Relaxed surfaces of BaPd2O3 (I41/amd)

Miller indices refer to the conventional cell with roughly a = 5.9 Å, c = 10.8 Å. A slab's termination, or an adsorbate's site, needn't be the most stable one. Unless it was free, the lattice is the bulk crystal's, which may come from another functional.

A (100) slab (16 Ba, 48 O and 32 Pd atoms), relaxed in r2SCAN:
96
Lattice="10.7671 0 0 0 11.8538 0 0 0 27.6538" pbc="T T F"
Pd 8.073 1.407 7.92
Pd 2.694 10.447 7.92
O 6.64 1.696 9.282
O 4.127 10.158 9.282
Pd 0 0 9.383
O 9.465 1.492 9.399
Pd 0.041 2.984 9.443
O 1.353 4.455 9.431
O 9.414 7.399 9.431
Pd 10.726 8.87 9.443
O 1.302 10.362 9.399
O 1.376 1.467 9.497
Ba 3.973 1.825 9.489
O 4.266 4.451 9.539
Ba 6.828 4.666 9.528
Pd 0 5.927 9.543
Ba 3.939 7.188 9.528
O 6.501 7.403 9.539
Ba 6.794 10.029 9.489
O 9.391 10.387 9.497
O 9.447 4.432 9.635
O 1.32 7.422 9.635
Pd 8.039 1.508 10.812
Pd 2.716 4.453 10.836
Pd 8.051 7.401 10.836
Pd 2.728 10.346 10.812
Pd 5.384 0 12.267
O 9.411 1.414 12.291
O 3.995 1.489 12.261
O 6.714 1.489 12.305
O 1.322 4.434 12.346
O 9.445 7.419 12.346
O 1.356 10.439 12.291
O 4.053 10.365 12.305
O 6.772 10.365 12.261
Ba 1.321 1.483 12.358
Pd 5.381 2.976 12.351
O 6.776 4.449 12.39
Ba 9.455 4.447 12.421
O 4.031 4.453 12.384
Pd 5.384 5.927 12.408
Ba 1.312 7.407 12.421
O 3.991 7.405 12.39
O 6.736 7.401 12.384
Pd 5.386 8.878 12.351
Ba 9.446 10.371 12.358
Pd 8.059 1.469 13.805
Pd 2.675 4.457 13.849
Pd 8.092 7.396 13.849
Pd 2.708 10.384 13.805
Pd 0 0 15.246
Ba 4.071 1.48 15.233
Ba 6.696 10.374 15.233
O 1.393 1.478 15.264
O 6.705 1.493 15.308
O 9.415 1.474 15.27
Pd 10.765 2.951 15.303
O 1.331 4.438 15.349
Ba 6.704 4.444 15.296
Ba 4.063 7.41 15.296
O 9.436 7.416 15.349
Pd 0.002 8.903 15.303
O 1.353 10.38 15.27
O 4.062 10.361 15.308
O 9.374 10.376 15.264
O 9.379 4.438 15.393
O 4.028 4.513 15.363
Pd 0 5.927 15.387
O 6.739 7.341 15.363
O 1.388 7.416 15.393
Pd 8.1 1.474 16.818
Pd 2.656 4.419 16.842
Pd 8.112 7.435 16.842
Pd 2.667 10.38 16.818
O 4.063 1.495 18.019
O 6.704 10.359 18.019
Pd 5.384 0 18.11
Ba 1.444 1.261 18.126
O 9.649 1.476 18.115
O 1.118 10.378 18.115
Ba 9.323 10.593 18.126
O 6.737 1.472 18.223
Pd 5.425 2.943 18.21
Ba 9.356 4.102 18.164
O 6.759 4.46 18.157
O 4.008 7.394 18.157
Ba 1.411 7.752 18.164
Pd 5.342 8.911 18.21
O 4.03 10.382 18.223
O 4.081 4.435 18.255
Pd 5.384 5.927 18.27
O 6.686 7.419 18.255
O 1.257 4.231 18.371
O 9.51 7.623 18.371
Pd 2.689 4.52 19.734
Pd 8.078 7.334 19.734

A (100) slab (8 Ba, 24 O and 16 Pd atoms), relaxed in r2SCAN with the first 24 atoms held:
48
Lattice="5.9269 0 0 0 10.7671 0 0 0 26.1721" pbc="T T F"
O 1.482 1.305 10.863
Ba 4.445 1.346 10.863
O 1.482 4.038 10.863
O 4.445 3.997 10.863
Pd 0 5.384 10.863
Pd 2.963 5.384 10.863
O 4.445 6.729 10.863
O 1.482 6.77 10.863
Ba 1.482 9.421 10.863
O 4.445 9.462 10.863
Pd 1.482 2.692 12.345
Pd 4.445 8.075 12.345
Pd 0 0 13.827
Pd 2.963 0 13.827
O 1.482 1.346 13.827
O 4.445 1.387 13.827
Ba 4.445 4.038 13.827
O 1.482 4.079 13.827
Ba 1.482 6.729 13.827
O 4.445 6.689 13.827
O 1.482 9.38 13.827
O 4.445 9.421 13.827
Pd 1.482 2.692 15.309
Pd 4.445 8.075 15.309
Pd 0 0 8.028
Pd 2.963 0 8.028
O 1.482 1.289 8.011
Ba 4.445 4.01 8.027
Ba 1.482 6.758 8.027
O 4.445 9.478 8.011
O 4.445 1.346 8.125
O 1.482 4.233 8.071
O 4.445 6.534 8.071
O 1.482 9.421 8.125
Pd 1.482 2.72 9.319
Pd 4.445 8.047 9.319
Ba 4.445 1.432 16.627
O 4.445 3.999 16.627
O 1.482 6.768 16.627
Ba 1.482 9.335 16.627
O 1.482 1.22 16.778
O 1.482 4.07 16.754
Pd 0 5.384 16.753
Pd 2.963 5.384 16.753
O 4.445 6.697 16.754
O 4.445 9.547 16.778
Pd 1.482 2.615 18.264
Pd 4.445 8.152 18.264

A (101) slab (4 Ba, 12 O and 8 Pd atoms), relaxed in r2SCAN with the first 12 atoms held:
24
Lattice="5.9269 0 0 -2.9635 6.1453 0 0 0 24.9061" pbc="T T F"
O 1.482 0.715 10.536
Ba 4.445 0.679 10.516
Pd -1.482 4.931 11.165
Ba 1.482 3.037 11.814
O 4.445 3.001 11.794
O -1.482 5.395 13.112
O 1.482 5.359 13.092
Pd 0 0.429 13.761
Pd 2.963 0.429 13.761
Pd -1.482 3.502 13.761
O 1.482 1.644 14.43
O 4.445 1.608 14.41
O 1.482 2.134 7.997
O 4.445 2.111 8.197
Pd 1.482 0.314 8.584
Pd 0.007 3.281 8.672
Pd 2.957 3.281 8.672
O -1.482 4.518 9.233
O 1.482 4.402 9.408
Ba 1.482 4.094 15.531
O -1.482 3.993 15.781
Pd 4.445 1.977 16.487
Ba 1.482 0.149 16.718
O 4.445 0.046 16.954

A (103) slab (16 Ba, 48 O and 32 Pd atoms), relaxed in r2SCAN:
96
Lattice="10.8076 0 0 3.2503 11.3995 0 0 0 28.0802" pbc="T T F"
O 7.951 8.552 8.139
O 5.76 3.023 8.253
Pd 3.873 3.639 8.318
O 4.697 0.184 8.535
O 6.279 5.99 8.561
O 10.416 4.911 9.023
Ba 10.914 7.49 9.003
Ba 9.309 2.076 9.138
O 12.099 10.823 9.078
Pd 5.956 1.418 9.43
Pd 1.43 4.108 9.396
Pd 6.75 4.278 9.44
Pd 7.688 7.109 9.378
Pd 8.537 9.897 9.372
Pd 3.088 10.02 9.516
Ba 2.546 0.585 9.77
Ba 4.226 6.784 9.807
O 4.872 9.316 9.941
O 3.07 3.227 10.004
O 7.209 2.608 10.516
O 9.022 8.227 10.456
O 7.848 5.494 10.603
O 9.466 11.217 10.616
Pd 9.762 4.957 10.959
Pd 11.368 10.709 10.961
O 12.333 7.312 11.306
O 10.638 1.64 11.388
O 11.618 4.428 11.401
O 13.242 10.154 11.361
O 3.741 0.491 12.099
Ba 4.585 3.31 12.133
O 5.382 6.237 12.071
Ba 6.244 9.018 12.137
Pd 1.057 2.817 12.519
Pd 7.284 5.627 12.496
Pd 1.897 5.677 12.482
Pd 2.711 8.514 12.464
Pd 8.896 11.308 12.517
Pd 3.516 11.381 12.494
Ba 8.348 2.251 12.92
O 9.163 5.012 12.91
Ba 10.05 7.945 12.863
O 10.772 10.677 12.923
O 2.256 4.034 13.632
O 2.967 6.921 13.633
O 3.895 9.714 13.587
O 1.328 1.192 13.662
Pd 4.845 6.346 14.028
Pd 3.201 0.604 14.053
O 5.078 0.03 14.447
O 5.789 2.917 14.448
O 6.718 5.759 14.418
O 7.401 8.636 14.493
O 9.69 1.939 15.171
Ba 10.505 4.7 15.161
O 11.331 7.673 15.157
Ba 12.053 10.405 15.217
Pd 0.761 1.323 15.584
Pd 6.148 1.274 15.598
Pd 6.988 4.134 15.562
Pd 2.4 7.042 15.564
Pd 7.78 6.969 15.586
Pd 8.585 9.836 15.616
Ba 3.46 3.64 15.947
Ba 5.051 9.332 15.943
O 2.663 0.714 16.009
O 4.304 6.46 15.982
O 7.235 2.523 16.68
O 8.215 5.311 16.692
O 8.861 8.196 16.719
O 9.77 11.038 16.774
Pd 9.091 1.994 17.121
Pd 10.735 7.642 17.119
O 11.004 1.456 17.477
O 12.637 7.133 17.464
O 11.644 4.343 17.564
O 13.081 10.123 17.624
O 4.975 3.724 18.076
O 6.424 9.034 18.139
Ba 3.819 0.167 18.273
Ba 5.499 6.366 18.311
Pd 1.295 2.673 18.64
Pd 8.208 8.331 18.564
Pd 6.615 2.843 18.684
Pd 2.089 5.533 18.65
Pd 2.759 8.453 18.708
Pd 3.608 11.242 18.703
Ba 9.543 4.875 18.942
O 10.004 7.528 19.002
O 8.436 2.04 19.057
Ba 11.189 10.86 19.077
O 1.766 0.96 19.52
O 3.349 6.767 19.545
Pd 4.172 3.311 19.762
O 2.285 3.928 19.827
O 3.345 9.798 19.941

A (211) slab (16 Ba, 48 O and 32 Pd atoms), relaxed in r2SCAN:
96
Lattice="10.8076 0 0 1.1373 13.5976 0 0 0 26.095" pbc="T T F"
Pd 3.507 7.625 8.335
O 1.442 8.444 8.301
O 0.511 1.774 8.351
O 5.832 4.71 8.481
O 6.488 11.51 8.537
Ba 8.013 9.513 8.932
Ba 7.451 2.775 8.993
Pd 5.684 6.551 9.037
O 2.583 6.147 9.233
Pd 1.079 10.107 9.187
Pd 6.437 13.333 9.179
Pd 0.208 0.137 9.256
Pd 0.34 3.39 9.287
Pd 0.732 6.87 9.306
O 3.151 13.053 9.343
Ba 3.726 3.905 9.597
Ba 4.306 10.822 9.632
O 9.649 7.537 9.722
O 9.111 0.673 9.764
O 5.759 8.471 9.876
O 5.208 1.677 9.954
O 11.502 11.942 10.117
O 10.904 5.193 10.242
Pd 8.997 5.744 10.417
Pd 9.602 12.487 10.386
O 7.068 6.238 10.647
O 7.679 13.046 10.714
O 1.257 2.872 10.983
O 1.842 9.64 10.959
O 8.382 3.946 11.206
O 8.951 10.717 11.188
Ba 2.707 0.647 11.501
Ba 3.252 7.423 11.568
Pd 6.741 7.95 11.584
Pd 6.212 1.177 11.663
Pd 6.514 4.597 11.661
Pd 7.088 11.375 11.659
Pd 1.66 11.446 11.824
Pd 1.109 4.674 11.897
O 5.19 12.009 12.047
Ba 9.726 1.805 12.143
O 4.615 5.208 12.061
Ba 10.291 8.587 12.09
O 5.949 2.92 12.635
O 6.485 9.7 12.586
O 0.932 6.45 12.824
O 1.463 13.229 12.755
Pd 4.624 10.335 13.039
Pd 4.07 3.534 13.057
O 7.231 0.64 13.34
O 7.762 7.42 13.271
O 2.21 4.169 13.509
O 2.745 10.949 13.46
O 3.504 1.861 14.048
Ba 9.211 5.282 14.005
O 4.08 8.661 14.034
Ba 9.776 12.065 13.953
Pd 7.585 9.196 14.198
Pd 7.034 2.424 14.271
Pd 1.607 2.494 14.436
Pd 2.181 9.273 14.434
Pd 2.482 12.693 14.432
Pd 1.954 5.919 14.511
Ba 5.443 6.446 14.527
Ba 5.988 13.222 14.595
O 10.551 3.153 14.907
O 11.12 9.924 14.889
O 6.852 4.23 15.136
O 7.438 10.998 15.112
O 1.016 0.824 15.381
O 1.626 7.631 15.448
Pd 9.9 1.382 15.709
Pd 10.505 8.125 15.678
O 8.598 8.676 15.853
O 8 1.928 15.978
O 3.486 12.192 16.141
O 2.936 5.398 16.219
O 10.391 13.196 16.331
O 9.853 6.333 16.373
Ba 4.388 3.047 16.463
Ba 4.968 9.964 16.498
Pd 7.349 0.134 16.839
O 5.543 0.817 16.752
Pd 7.963 7 16.789
Pd 8.355 10.479 16.808
Pd 2.258 0.537 16.916
Pd 7.616 3.763 16.908
O 6.111 7.723 16.862
Pd 3.01 7.318 17.058
Ba 1.243 11.094 17.102
Ba 0.682 4.356 17.163
O 2.206 2.359 17.558
O 2.862 9.16 17.614
O 8.183 12.096 17.744
O 7.253 5.426 17.795
Pd 5.188 6.245 17.761

A (211) slab (16 Ba, 48 O and 32 Pd atoms), relaxed in r2SCAN:
96
Lattice="10.8076 0 0 1.1373 13.5976 0 0 0 26.095" pbc="T T F"
Pd 3.478 7.569 8.216
O 0.528 1.766 8.346
O 1.382 8.461 8.287
O 5.802 4.739 8.502
O 6.472 11.506 8.553
Ba 7.437 2.802 9.003
Ba 8.003 9.516 8.953
Pd 5.649 6.59 9.057
O 2.573 6.177 9.248
Pd 1.042 10.115 9.191
Pd 6.411 13.332 9.182
Pd 0.207 0.135 9.257
Pd 0.347 3.383 9.279
Pd 0.72 6.878 9.295
O 3.157 13.054 9.341
Ba 3.71 3.917 9.594
Ba 4.273 10.806 9.61
O 9.104 0.68 9.748
O 9.645 7.526 9.726
O 5.197 1.675 9.949
O 5.737 8.469 9.923
O 11.499 11.951 10.127
O 10.908 5.19 10.23
Pd 9.002 5.741 10.432
Pd 9.598 12.496 10.385
O 7.08 6.236 10.656
O 7.672 13.047 10.706
O 1.845 9.647 10.949
O 1.258 2.87 10.979
O 8.386 3.951 11.227
O 8.952 10.725 11.192
Ba 2.707 0.643 11.498
Ba 3.267 7.437 11.549
Pd 6.751 7.946 11.6
Pd 6.206 1.178 11.657
Pd 6.513 4.6 11.667
Pd 7.086 11.377 11.659
Pd 1.661 11.448 11.829
Pd 1.107 4.673 11.888
O 5.189 12.006 12.042
Ba 9.73 1.799 12.135
O 4.611 5.207 12.058
Ba 10.302 8.598 12.101
O 5.944 2.919 12.635
O 6.491 9.702 12.594
O 0.925 6.45 12.811
O 1.463 13.227 12.768
Pd 4.628 10.335 13.038
Pd 4.066 3.535 13.057
O 7.232 0.643 13.327
O 7.77 7.419 13.284
O 2.204 4.167 13.502
O 2.751 10.95 13.46
Ba 9.2 5.272 13.994
O 4.084 8.662 14.037
Ba 9.772 12.07 13.96
O 3.505 1.863 14.053
Pd 7.587 9.197 14.207
Pd 7.034 2.421 14.266
Pd 1.608 2.493 14.436
Pd 2.182 9.269 14.428
Pd 2.488 12.692 14.438
Pd 1.943 5.924 14.495
Ba 5.427 6.432 14.546
Ba 5.987 13.226 14.597
O 10.55 3.145 14.903
O 11.116 9.919 14.868
O 6.849 4.222 15.146
O 7.436 10.999 15.116
O 1.023 0.822 15.389
O 1.615 7.633 15.439
Pd 9.904 1.374 15.71
Pd 10.5 8.128 15.663
O 8.594 8.679 15.865
O 8.003 1.918 15.968
O 3.498 12.194 16.146
O 2.958 5.4 16.172
O 10.398 13.189 16.347
O 9.857 6.343 16.369
Ba 4.422 3.063 16.485
Ba 4.984 9.952 16.501
Pd 7.351 0.137 16.838
O 5.538 0.816 16.754
Pd 7.974 6.991 16.8
O 6.121 7.693 16.847
Pd 8.347 10.487 16.816
Pd 2.284 0.537 16.913
Pd 7.652 3.754 16.904
Pd 3.046 7.28 17.038
Ba 0.691 4.353 17.142
Ba 1.257 11.067 17.092
O 2.222 2.364 17.542
O 2.892 9.131 17.593
O 8.166 12.103 17.749
O 7.312 5.409 17.808
Pd 5.216 6.3 17.879
